Relaxed structures from a DFT study of interstitial P in InP (F-43m)

They can include metastable forms and reference structures, such as a clean host or a free molecule. Learned potentials proposed many of the starting structures, and made any amorphous part.

A periodic cell (In128P129, charge -1), relaxed in DD-r2SCAN (10.3% exact exchange):
257
Lattice="-11.784 11.784 11.784 11.784 -11.784 11.784 11.784 11.784 -11.784" pbc="T T T"
In 11.81 8.847 -8.808
In 8.856 11.793 -8.814
P 7.372 7.371 -7.355
P 13.273 7.36 -7.35
P 7.373 13.268 -7.352
P 10.333 10.324 -7.344
In 5.896 5.894 -5.889
In 11.797 5.884 -5.883
In 17.652 5.88 -5.874
In 8.85 8.845 -5.888
In 5.898 11.788 -5.89
P 4.419 7.365 -4.419
P 10.322 7.365 -4.419
P 16.186 7.365 -4.419
P 7.369 10.312 -4.417
P 4.422 13.261 -4.419
In 8.85 5.885 -2.95
In 11.797 8.846 -2.955
In 2.948 11.784 -2.95
In 8.843 11.791 -2.951
In 5.898 14.739 -2.952
In 2.946 5.892 -2.947
In 14.734 5.879 -2.947
In 5.896 8.836 -2.949
In 2.945 17.686 -2.945
P 19.153 1.471 -1.452
P 4.422 4.418 -1.48
P 10.333 4.406 -1.494
P 16.201 4.405 -1.47
P 7.372 7.359 -1.482
P 13.273 7.37 -1.488
P 4.416 10.306 -1.48
P 10.32 10.316 -1.485
P 7.36 13.256 -1.48
P 4.426 16.218 -1.483
P 1.474 19.152 -1.462
In 0.005 0.007 0.008
In 2.939 2.941 -0.02
In 8.856 2.937 -0.024
In 14.724 2.917 -0.014
In 5.896 5.891 -0.004
In 11.81 5.883 -0.03
In 17.673 5.883 0
In 2.941 8.838 -0.001
In 8.848 8.839 -0.022
In 5.891 11.781 -0.014
In 2.945 14.75 -0.023
In 8.821 14.719 0.009
In 0.002 17.679 0.009
In 17.685 0.07 0.102
P 4.407 1.422 1.407
P 1.465 4.41 1.443
P 7.387 4.408 1.44
P 10.349 7.369 1.424
P 1.453 10.323 1.445
P 7.377 10.313 1.446
P 4.42 13.279 1.434
P 1.478 -1.462 1.487
P 13.249 -1.464 1.503
P 19.171 -1.462 1.506
P -1.466 1.479 1.483
P 10.318 1.467 1.464
P 16.191 1.524 1.539
P 13.262 4.408 1.459
P 4.418 7.363 1.465
P 10.307 13.254 1.479
P 1.476 16.202 1.473
P 7.352 16.195 1.488
P -1.435 19.145 1.522
In 5.901 2.876 2.845
In -0.129 8.858 2.82
In 5.889 -2.937 2.946
In 8.845 -0.003 2.942
In 11.789 2.939 2.938
In 2.933 5.882 2.934
In 8.895 5.883 2.881
In 14.73 5.887 2.935
In 5.906 8.836 2.92
In 11.786 8.835 2.937
In 2.93 11.827 2.892
In 8.834 11.776 2.942
In -0.002 14.729 2.945
In 11.775 -2.941 2.965
In 17.68 -2.945 2.95
In 2.94 0.029 2.96
In 14.723 0.005 2.966
In 0.009 2.957 2.952
In 17.682 2.978 2.982
In -2.934 5.888 2.951
In 5.884 14.713 2.952
In -2.936 17.675 2.968
In 2.95 17.67 2.951
P 1.3 7.364 4.222
P 4.459 4.337 4.28
P 7.47 7.393 4.327
P 4.454 10.39 4.323
P 13.254 -4.42 4.426
P 4.417 -1.459 4.416
P 10.303 -1.469 4.435
P 16.206 -1.472 4.426
P 1.497 1.521 4.447
P 7.369 1.475 4.398
P 13.253 1.481 4.434
P -1.452 4.431 4.435
P 10.319 4.417 4.406
P 16.2 4.442 4.439
P -4.413 7.367 4.415
P 13.258 7.362 4.408
P -1.495 10.325 4.395
P 10.32 10.314 4.413
P 7.362 13.24 4.424
P -4.424 13.259 4.427
P 1.461 13.251 4.412
P -1.464 16.199 4.431
P 4.413 16.187 4.425
P 7.326 -4.411 4.455
In 2.869 8.863 5.554
In 6.022 5.834 5.686
In 11.778 -5.893 5.895
In 2.95 -2.933 5.893
In 8.824 -2.939 5.903
In 14.73 -2.946 5.893
In 0.019 0.034 5.898
In 5.888 0.023 5.882
In 11.778 0.006 5.9
In -2.931 2.958 5.894
In 2.98 3.049 5.908
In 8.834 2.954 5.882
In 14.73 2.954 5.899
In -5.882 5.903 5.899
In 0.051 5.916 5.905
In 11.787 5.891 5.881
In -2.93 8.835 5.885
In 8.86 8.84 5.893
In 14.729 8.828 5.891
In -5.886 11.776 5.899
In 0.006 11.756 5.898
In 5.891 11.769 5.911
In 11.782 11.779 5.898
In -2.941 14.724 5.897
In 2.946 14.702 5.892
In 8.828 14.716 5.897
P 3.908 6.795 6.444
P 1.511 10.25 7.284
P 13.254 -7.366 7.366
P 10.301 -4.419 7.365
P 1.483 -1.456 7.364
P 7.351 -1.457 7.363
P 13.254 -1.472 7.364
P -1.47 1.484 7.375
P 4.415 1.497 7.354
P 10.304 1.483 7.361
P -4.41 4.428 7.367
P 7.372 4.442 7.35
P 13.256 4.428 7.367
P 1.511 4.48 7.446
P -7.365 7.365 7.365
P -1.464 7.365 7.365
P 10.327 7.365 7.365
P -4.41 10.302 7.363
P 7.372 10.288 7.38
P 13.256 10.302 7.363
P -1.47 13.246 7.355
P 4.415 13.233 7.376
P 10.304 13.247 7.369
P -7.362 13.253 7.365
P -4.415 16.202 7.364
P 1.483 16.186 7.366
P 7.351 16.187 7.367
P 3.908 7.935 8.286
In 8.824 -5.899 8.828
In 5.868 -2.934 8.821
In 11.778 -2.945 8.835
In 2.946 0.028 8.838
In 8.828 0.014 8.833
In 0.006 2.974 8.832
In 5.891 2.961 8.819
In 11.782 2.951 8.832
In -2.93 5.895 8.845
In 8.86 5.89 8.837
In -5.882 8.827 8.831
In 0.051 8.814 8.826
In 11.787 8.839 8.849
In 2.98 11.681 8.823
In -2.931 11.772 8.836
In 8.834 11.776 8.848
In -5.887 14.726 8.836
In 0.019 14.696 8.833
In 5.888 14.707 8.848
In 6.022 8.897 9.045
In 2.869 5.867 9.176
P 10.303 -7.369 10.296
P 7.326 -4.427 10.275
P 13.254 -4.418 10.305
P 4.413 -1.457 10.306
P 10.298 -1.466 10.295
P 1.461 1.479 10.318
P 7.362 1.49 10.306
P 13.258 1.481 10.296
P -1.495 4.406 10.336
P 10.32 4.416 10.317
P -4.413 7.363 10.315
P -7.368 10.288 10.292
P -1.452 10.299 10.295
P 10.319 10.314 10.325
P -4.411 13.246 10.298
P 1.497 13.209 10.283
P 4.454 4.34 10.408
P 7.47 7.337 10.403
P 1.3 7.366 10.508
P 4.459 10.393 10.45
In 8.781 -2.937 11.727
In -5.886 11.752 11.748
In 8.845 -8.835 11.788
In 11.775 -5.897 11.765
In 2.95 -2.94 11.779
In -0.002 0.001 11.785
In 5.884 0.017 11.778
In 11.776 0.013 11.762
In 2.93 2.903 11.838
In 8.834 2.954 11.788
In -5.887 5.894 11.79
In 5.906 5.894 11.81
In -8.838 8.843 11.796
In -2.934 8.842 11.779
In 2.933 8.848 11.796
In 8.895 8.847 11.85
In 0.009 11.773 11.778
In -0.129 5.872 11.911
P 10.228 -4.433 13.165
P 7.352 -1.465 13.242
P 7.368 -7.364 13.263
P 4.42 -4.419 13.251
P 1.476 -1.472 13.257
P 4.42 1.451 13.297
P 10.307 1.476 13.251
P 1.453 4.407 13.285
P 7.377 4.417 13.284
P -7.364 7.365 13.263
P -1.556 7.379 13.349
P 4.418 7.367 13.265
P -4.416 10.31 13.251
In 5.897 -2.948 14.724
In 8.821 0.011 14.721
In 5.891 2.949 14.744
In 2.941 5.892 14.731
In 2.945 -0.02 14.753
In -0.008 2.933 14.753
In -3.003 5.883 14.788
P 4.426 -1.488 16.213
P 1.474 1.465 16.218
P -1.486 4.412 16.219
P 4.416 4.424 16.21
In 2.948 2.946 17.681
In 2.946 -0.008 20.615
In -0.006 2.94 20.615
P 1.469 1.465 22.08

A periodic cell (In128P129, charge +1), relaxed in r2SCAN:
257
Lattice="-11.8135 11.8135 11.8135 11.8135 -11.8135 11.8135 11.8135 11.8135 -11.8135" pbc="T T T"
In 11.783 8.945 -8.944
P 13.268 7.432 -7.432
P 10.311 10.373 -7.411
In 5.909 5.911 -5.91
In 11.823 5.939 -5.938
In 8.856 8.869 -5.924
In 14.763 8.854 -5.916
In 11.81 11.809 -5.918
In 8.851 14.762 -5.908
P 13.278 4.451 -4.45
P 10.343 7.403 -4.452
P 7.412 4.449 -4.449
P 19.177 4.428 -4.428
P 4.431 7.384 -4.431
P 7.375 10.338 -4.44
P 10.334 13.285 -4.445
In 5.966 2.966 -2.965
In 11.812 2.97 -2.969
In 17.634 2.987 -2.986
In 2.962 5.91 -2.952
In 8.879 5.927 -2.966
In 14.741 5.927 -2.963
In 5.908 8.862 -2.955
In 11.809 8.877 -2.966
In 8.851 11.814 -2.964
In 5.903 14.769 -2.957
In 2.933 11.812 -2.927
In 2.954 17.742 -2.945
P 1.721 1.602 -1.601
P 7.422 1.483 -1.483
P 13.273 1.485 -1.484
P 19.069 1.5 -1.499
P 10.346 4.448 -1.485
P 4.522 4.489 -1.502
P 16.198 4.453 -1.475
P 1.483 7.373 -1.47
P 7.414 7.411 -1.486
P 13.278 7.405 -1.482
P 4.431 10.334 -1.474
P 10.336 10.35 -1.486
P 1.471 13.301 -1.459
P 7.38 13.288 -1.483
P 4.436 16.255 -1.478
P 1.492 19.237 -1.441
In 20.526 3.016 -0.084
In 5.968 0.001 0
In 11.81 0.002 -0.001
In 17.645 -0.008 0.009
In 3.108 3.049 0.012
In 8.887 2.968 0.001
In 14.733 2.966 0.001
In 5.966 5.949 0.01
In 11.81 5.928 0
In 17.677 5.928 -0.002
In 2.963 8.854 0.003
In 8.873 8.883 0.003
In 0.005 11.816 0.01
In 5.906 11.815 0
In 11.818 11.804 -0.002
In 8.887 14.732 -0.006
In 2.96 14.778 0.001
In -0.004 17.733 0.006
In 1.048 -0.057 0.058
P 22.35 -0.585 0.586
P 21.867 1.43 1.412
P 1.487 4.399 1.444
P 7.42 -1.481 1.481
P 13.276 -1.48 1.481
P 19.096 -1.493 1.494
P 4.509 1.496 1.484
P 10.35 1.491 1.488
P 16.198 1.487 1.484
P 7.424 4.453 1.483
P 13.274 4.45 1.486
P 19.138 4.45 1.483
P 4.437 7.374 1.479
P 10.343 7.405 1.483
P 16.219 7.399 1.486
P 1.48 10.33 1.471
P 7.379 10.338 1.481
P 4.43 13.294 1.474
P 10.347 13.266 1.485
P 1.481 16.26 1.471
P 1.944 -1.679 1.679
In 0.006 2.847 2.843
In 2.956 5.889 2.946
In 0 8.851 2.936
In 2.944 11.818 2.941
In -0.005 14.78 2.937
In 5.968 -2.966 2.967
In 11.812 -2.963 2.963
In 17.644 -2.973 2.973
In 8.885 0.005 2.963
In 14.734 0.004 2.966
In 5.969 2.979 2.97
In 11.808 2.981 2.978
In 17.663 2.967 2.959
In 8.882 5.931 2.972
In 14.742 5.927 2.967
In 5.906 8.86 2.96
In 11.813 8.878 2.963
In 8.851 11.813 2.962
In 5.903 14.767 2.955
In 2.95 17.731 2.96
In 3.185 0.029 3.1
In 20.483 -0.008 3.057
P -1.474 4.34 4.347
P 7.419 -4.448 4.449
P 13.278 -4.445 4.446
P 19.182 -4.419 4.419
P 10.347 -1.479 4.442
P 16.199 -1.476 4.45
P 1.492 1.441 4.39
P 7.419 1.483 4.447
P 13.274 1.489 4.448
P 4.441 4.424 4.422
P 16.212 4.451 4.443
P 1.465 7.359 4.405
P 7.389 7.393 4.445
P -1.471 10.331 4.409
P 4.405 10.329 4.415
P 10.332 10.345 4.446
P -4.4 13.301 4.403
P 1.464 13.296 4.409
P 7.371 13.286 4.437
P 4.426 16.247 4.429
P -1.471 16.266 4.411
P 4.564 -1.511 4.533
P 19.085 1.514 4.504
P 10.352 4.473 4.471
P 13.278 7.409 4.455
In -0.007 5.847 5.848
In 5.901 -5.902 5.903
In 11.818 -5.927 5.927
In 8.883 -2.96 5.922
In 14.742 -2.962 5.925
In 11.811 0.003 5.926
In 2.954 2.946 5.885
In 8.882 2.968 5.922
In 14.745 2.97 5.922
In 5.905 5.909 5.907
In -2.931 8.842 5.883
In 2.928 8.847 5.887
In 8.857 8.875 5.926
In -5.848 11.804 5.865
In -0.003 11.815 5.887
In 5.863 11.817 5.886
In -2.934 14.78 5.888
In 2.928 14.778 5.887
In 8.841 14.775 5.905
In 5.993 0.012 5.977
In 17.651 -0.009 5.955
In 11.807 5.966 5.967
P -1.462 7.343 7.341
P -7.292 13.317 7.325
P 13.297 -7.408 7.409
P 4.426 -4.428 7.381
P 10.347 -4.444 7.4
P 1.481 -1.471 7.367
P 7.435 -1.49 7.431
P 13.279 -1.479 7.404
P 4.436 1.478 7.373
P 10.344 1.485 7.403
P 16.202 1.489 7.414
P -4.429 4.432 7.379
P 1.468 4.407 7.359
P 7.384 4.435 7.383
P 13.282 4.455 7.408
P -7.373 7.392 7.39
P 4.399 7.371 7.364
P -4.389 10.331 7.361
P 1.46 10.328 7.364
P 7.325 10.331 7.364
P -1.468 13.299 7.366
P 4.385 13.29 7.361
P 10.316 13.286 7.388
P 10.34 7.467 7.474
In 2.96 -0.001 8.849
In -2.932 5.892 8.846
In 2.932 5.892 8.844
In -5.844 8.844 8.835
In -0.005 8.836 8.833
In 5.85 8.855 8.847
In -8.705 11.802 8.765
In -2.926 11.813 8.847
In 2.92 11.813 8.848
In 8.712 11.898 8.798
In 11.77 -8.863 8.864
In 8.841 -5.904 8.853
In 5.903 -2.954 8.861
In 11.811 -2.96 8.878
In 8.887 0.007 8.895
In 0.001 2.937 8.85
In 5.903 2.957 8.859
In 11.814 2.964 8.877
In 8.852 5.909 8.865
In 11.819 8.971 8.967
P 10.316 -7.387 10.342
P 7.371 -4.437 10.341
P 4.43 -1.473 10.333
P 1.471 1.46 10.327
P 7.38 1.483 10.339
P -1.47 4.411 10.329
P 4.388 4.4 10.325
P 10.334 4.445 10.343
P 7.272 7.31 10.3
P -4.394 7.367 10.331
P 1.46 7.367 10.325
P -7.305 10.331 10.319
P -1.463 10.327 10.323
P 4.385 10.33 10.327
P 10.347 -1.485 10.361
P 10.054 10.402 10.384
In 11.813 -5.913 11.809
In 8.851 -2.961 11.815
In 2.944 -2.94 11.81
In 5.906 0.001 11.813
In 2.933 2.928 11.816
In 8.851 2.965 11.813
In -5.82 5.837 11.802
In -0.002 5.889 11.812
In 5.837 5.859 11.823
In -8.628 8.714 11.785
In 2.921 8.848 11.81
In 8.669 8.758 11.822
In -2.929 8.851 11.809
P 10.332 -4.445 13.283
P 1.48 -1.47 13.298
P 7.379 -1.481 13.289
P 4.431 1.475 13.293
P 10.337 1.487 13.278
P -4.379 4.383 13.304
P 1.465 4.41 13.294
P 7.375 4.441 13.289
P -7.25 7.281 13.325
P -1.466 7.372 13.293
P 4.385 7.364 13.29
P 10.311 7.412 13.255
In 8.873 -0.002 14.745
In 8.857 -5.925 14.753
In 5.906 -2.959 14.768
In 2.963 -0.002 14.773
In -0.002 2.936 14.774
In 5.908 2.955 14.765
In -2.931 5.892 14.774
In 2.928 5.889 14.776
In 8.856 5.925 14.759
P 7.389 -4.445 16.235
P 4.431 4.432 16.244
P 4.437 -1.479 16.253
P 1.483 1.471 16.255
P -1.467 4.415 16.258
In 5.905 -5.906 17.719
In 2.956 -2.945 17.739
In -0.001 0.005 17.727
In 2.962 2.953 17.718
P 1.487 -1.444 19.228

A periodic cell (In128P129, charge -1), relaxed in r2SCAN:
257
Lattice="-11.8135 11.8135 11.8135 11.8135 -11.8135 11.8135 11.8135 11.8135 -11.8135" pbc="T T T"
In 11.839 8.869 -8.83
In 8.878 11.822 -8.837
P 7.39 7.389 -7.374
P 13.306 7.379 -7.368
P 10.359 10.35 -7.363
P 7.391 13.301 -7.371
In 5.911 5.909 -5.904
In 11.827 5.899 -5.897
In 17.696 5.895 -5.889
In 8.872 8.867 -5.902
In 5.912 11.817 -5.905
P 4.43 7.383 -4.43
P 10.348 7.383 -4.43
P 16.226 7.383 -4.43
P 7.387 10.338 -4.428
P 4.433 13.294 -4.43
In 2.953 5.906 -2.954
In 8.872 5.9 -2.958
In 14.771 5.894 -2.954
In 5.911 8.858 -2.956
In 11.827 8.868 -2.963
In 2.956 11.813 -2.958
In 8.866 11.82 -2.958
In 5.913 14.776 -2.96
In 2.952 17.731 -2.953
P 19.201 1.474 -1.456
P 4.433 4.429 -1.483
P 10.359 4.417 -1.497
P 16.242 4.416 -1.474
P 7.39 7.378 -1.486
P 13.306 7.388 -1.491
P 4.427 10.331 -1.483
P 10.346 10.342 -1.489
P 7.378 13.289 -1.484
P 4.437 16.259 -1.487
P 1.478 19.201 -1.466
In 0.005 0.007 0.008
In 2.946 2.948 -0.02
In 8.878 2.945 -0.023
In 14.761 2.925 -0.014
In 5.911 5.906 -0.004
In 11.839 5.898 -0.03
In 17.717 5.897 0
In 2.948 8.861 -0.001
In 8.871 8.862 -0.022
In 5.906 11.81 -0.015
In 2.952 14.787 -0.024
In 8.843 14.757 0.009
In 0.003 17.723 0.01
In 17.729 0.069 0.102
P 4.418 1.426 1.411
P 1.468 4.421 1.447
P 7.405 4.42 1.444
P 10.375 7.388 1.428
P 1.457 10.349 1.449
P 7.396 10.339 1.449
P 4.431 13.313 1.436
P 1.482 -1.465 1.491
P 13.281 -1.468 1.507
P 19.219 -1.466 1.509
P -1.47 1.483 1.486
P 10.344 1.471 1.468
P 16.231 1.527 1.543
P 13.295 4.419 1.463
P 4.429 7.381 1.469
P 10.333 13.287 1.482
P 1.48 16.243 1.477
P 7.371 16.236 1.492
P -1.439 19.193 1.526
In -0.13 8.88 2.826
In 8.867 -0.002 2.95
In 5.915 2.884 2.852
In 11.819 2.946 2.946
In 2.94 5.896 2.941
In 8.917 5.899 2.888
In 14.767 5.901 2.942
In 5.921 8.859 2.926
In 11.816 8.857 2.944
In 8.857 11.806 2.949
In 2.938 11.858 2.899
In 17.724 -2.952 2.957
In 5.904 -2.944 2.954
In 11.805 -2.948 2.973
In 2.948 0.029 2.967
In 14.76 0.005 2.974
In 0.008 2.964 2.96
In 17.727 2.985 2.989
In -2.941 5.903 2.959
In -0.001 14.765 2.952
In 5.898 14.75 2.959
In -2.943 17.719 2.976
In 2.958 17.714 2.958
P 1.302 7.382 4.231
P 4.471 4.349 4.292
P 7.488 7.412 4.339
P 4.466 10.418 4.332
P 13.287 -4.432 4.437
P 4.428 -1.463 4.427
P 10.329 -1.472 4.446
P 16.247 -1.475 4.437
P 7.388 1.48 4.41
P 13.286 1.485 4.446
P -1.455 4.442 4.447
P 10.345 4.428 4.417
P 16.24 4.453 4.45
P -4.424 7.385 4.426
P 13.292 7.38 4.419
P 10.347 10.34 4.424
P -1.498 10.351 4.406
P -4.435 13.292 4.438
P 1.465 13.284 4.423
P 7.381 13.274 4.435
P -1.467 16.239 4.442
P 4.424 16.228 4.436
P 7.343 -4.422 4.467
P 1.5 1.525 4.458
In 2.875 8.887 5.563
In 6.036 5.85 5.702
In 11.807 -5.908 5.91
In 14.767 -2.953 5.908
In 2.958 -2.941 5.907
In 8.846 -2.946 5.918
In 0.019 0.034 5.912
In 5.903 0.023 5.897
In 11.807 0.006 5.915
In -2.938 2.965 5.909
In 8.856 2.962 5.897
In 14.767 2.961 5.914
In 2.987 3.057 5.922
In -5.897 5.918 5.914
In 0.051 5.931 5.919
In 11.816 5.905 5.896
In 14.766 8.85 5.906
In -2.938 8.858 5.899
In 8.883 8.862 5.907
In -5.901 11.805 5.914
In 0.008 11.784 5.914
In 5.906 11.799 5.926
In 11.812 11.809 5.913
In 2.953 14.739 5.907
In -2.948 14.76 5.912
In 8.851 14.753 5.912
P 3.913 6.813 6.462
P 1.517 10.274 7.303
P 13.288 -7.384 7.384
P 10.327 -4.43 7.384
P 1.487 -1.46 7.382
P 7.369 -1.46 7.382
P 13.288 -1.476 7.383
P -1.473 1.488 7.394
P 4.426 1.501 7.373
P 10.33 1.487 7.379
P -4.421 4.439 7.385
P 13.289 4.439 7.385
P 7.39 4.454 7.369
P -7.383 7.383 7.384
P -1.468 7.383 7.384
P 10.353 7.383 7.384
P -4.421 10.328 7.382
P 7.39 10.313 7.398
P 13.289 10.328 7.382
P -7.381 13.286 7.384
P -1.473 13.279 7.373
P 4.426 13.266 7.395
P 10.33 13.28 7.388
P -4.426 16.242 7.382
P 1.487 16.226 7.385
P 7.369 16.227 7.385
P 1.517 4.493 7.464
P 3.913 7.954 8.305
In 8.846 -5.914 8.85
In 5.883 -2.941 8.842
In 5.906 2.968 8.841
In 0.051 8.836 8.848
In 2.988 11.71 8.845
In 11.807 -2.952 8.857
In 2.953 0.028 8.86
In 8.851 0.014 8.856
In 0.008 2.983 8.853
In 11.812 2.958 8.854
In -2.938 5.909 8.868
In 8.883 5.904 8.86
In -5.897 8.849 8.853
In 11.816 8.861 8.871
In -2.938 11.802 8.858
In 8.856 11.805 8.87
In 0.019 14.733 8.855
In 5.903 14.744 8.87
In -5.901 14.763 8.859
In 6.036 8.917 9.065
In 2.875 5.88 9.204
P 10.329 -7.388 10.321
P 7.343 -4.438 10.3
P 13.287 -4.429 10.331
P 4.424 -1.461 10.331
P 10.324 -1.47 10.321
P 1.465 1.483 10.344
P 7.381 1.493 10.332
P 13.292 1.485 10.322
P 10.347 4.427 10.344
P -4.424 7.382 10.341
P -7.387 10.314 10.317
P -1.455 10.325 10.32
P 1.5 13.242 10.309
P -4.422 13.28 10.325
P 4.466 4.349 10.435
P -1.498 4.416 10.361
P 7.488 7.355 10.428
P 10.345 10.339 10.35
P 1.302 7.385 10.536
P 4.471 10.418 10.475
In 8.867 -8.858 11.817
In 11.804 -5.912 11.794
In 2.958 -2.947 11.809
In 8.803 -2.945 11.755
In -0.001 0.002 11.815
In 5.898 0.017 11.808
In 11.805 0.013 11.791
In 8.857 2.961 11.818
In -5.902 5.909 11.82
In 5.921 5.908 11.841
In -8.86 8.866 11.825
In -2.941 8.864 11.808
In 2.94 8.871 11.827
In -5.9 11.782 11.778
In 0.008 11.803 11.808
In 2.938 2.909 11.868
In -0.13 5.887 11.941
In 8.917 8.868 11.879
P 10.253 -4.445 13.197
P 7.387 -7.383 13.297
P 4.431 -4.43 13.285
P 1.48 -1.476 13.29
P 7.371 -1.469 13.275
P 4.431 1.454 13.331
P 10.333 1.48 13.285
P 1.457 4.418 13.318
P 7.396 4.428 13.318
P -7.383 7.383 13.296
P 4.429 7.386 13.299
P -4.427 10.336 13.284
P -1.561 7.398 13.383
In 5.912 -2.956 14.761
In 2.952 -0.02 14.791
In 8.843 0.01 14.758
In -0.008 2.94 14.789
In 5.906 2.957 14.782
In -3.011 5.898 14.826
In 2.948 5.906 14.768
P 4.437 -1.492 16.254
P 1.478 1.469 16.259
P -1.489 4.423 16.259
P 4.427 4.436 16.251
In 2.956 2.953 17.725
In 2.954 -0.008 20.667
In -0.006 2.947 20.666
P 1.473 1.469 22.135
